Relaxed structures: InAs0.9375Sb0.0625/AlAs0.375Sb0.625 on InAs(001)

Each layer is strained to the substrate's lattice, and an alloy is one quasirandom cell.

A superlattice of the two layers (Al24As34In24Sb14), relaxed in r2SCAN:
96
Lattice="8.6069 0 0 0 8.6069 0 0 0 36.018" pbc="T T T"
In 4.274 0.009 0.677
In 0.031 0.072 0.742
In 0.031 4.232 0.742
In 4.274 4.295 0.677
As 6.436 0.011 2.217
As 6.436 4.293 2.217
As 2.172 0.011 2.277
As 2.172 4.293 2.277
In 2.184 2.152 3.813
In 6.422 2.152 3.772
In 2.155 6.455 3.799
In 6.454 6.455 3.76
As 8.597 2.152 5.277
As 4.314 6.455 5.331
As 8.598 6.455 5.321
As 4.313 2.152 5.365
In 8.604 0.025 6.836
In 8.604 4.279 6.836
In 4.306 4.312 6.888
In 4.306 8.598 6.888
As 2.13 0.021 8.403
As 6.477 0.021 8.4
As 2.13 4.283 8.403
As 6.477 4.282 8.4
In 2.062 6.455 9.905
In 6.545 6.455 9.891
In 2.148 2.152 9.991
In 6.459 2.152 9.978
As 4.313 2.152 11.535
As 8.598 2.152 11.534
Sb 4.313 6.455 11.535
As 8.597 6.455 11.53
In 8.589 0 13.078
In 8.589 4.303 13.078
In 4.322 0.089 13.174
In 4.322 4.214 13.174
As 2.125 0.013 14.627
As 2.125 4.29 14.627
As 6.483 0.014 14.702
As 6.483 4.289 14.702
In 2.154 6.455 16.141
In 2.107 2.152 16.16
In 6.457 6.455 16.244
In 6.495 2.152 16.262
As 4.251 2.152 17.71
As 0.051 2.152 17.81
As 0.055 6.455 17.762
As 4.255 6.455 17.752
Al 4.189 0.025 19.034
Al 4.189 4.279 19.034
Al 0.123 4.316 19.088
Al 0.123 8.595 19.087
As 2.178 0.01 20.512
Sb 6.439 0.011 20.479
As 2.178 4.293 20.512
Sb 6.439 4.293 20.479
Al 2.239 6.455 21.841
Al 2.167 2.152 21.893
Al 6.45 2.152 22.039
Al 6.342 6.455 21.991
As 0.033 2.152 23.304
As 4.275 2.152 23.31
As 4.256 6.455 23.332
Sb 0.023 6.455 23.37
Al 4.285 0.011 24.663
Al 4.285 4.293 24.663
Al 0.012 0.138 24.775
Al 0.012 4.165 24.775
Sb 2.187 0.045 26.282
Sb 6.416 0.042 26.287
Sb 2.187 4.259 26.283
Sb 6.416 4.261 26.287
Al 2.157 6.455 27.764
Al 6.454 6.455 27.816
Al 2.271 2.152 27.891
Al 6.322 2.152 27.933
Sb 0.026 2.152 29.354
As 4.263 2.152 29.367
Sb 0.037 6.455 29.359
Sb 4.273 6.455 29.359
Al 4.2 0.117 30.813
Al 4.2 4.186 30.813
Al 0.123 0.007 30.923
Al 0.123 4.297 30.923
As 2.201 0.037 32.316
Sb 6.427 0.038 32.303
As 2.201 4.266 32.316
Sb 6.427 4.265 32.303
Al 2.275 6.455 33.619
Al 2.167 2.152 33.734
Al 6.305 6.455 33.784
Al 6.462 2.152 33.903
As 0.05 2.152 35.13
As 4.271 2.152 35.129
Sb 0.029 6.455 35.082
As 4.245 6.455 35.136
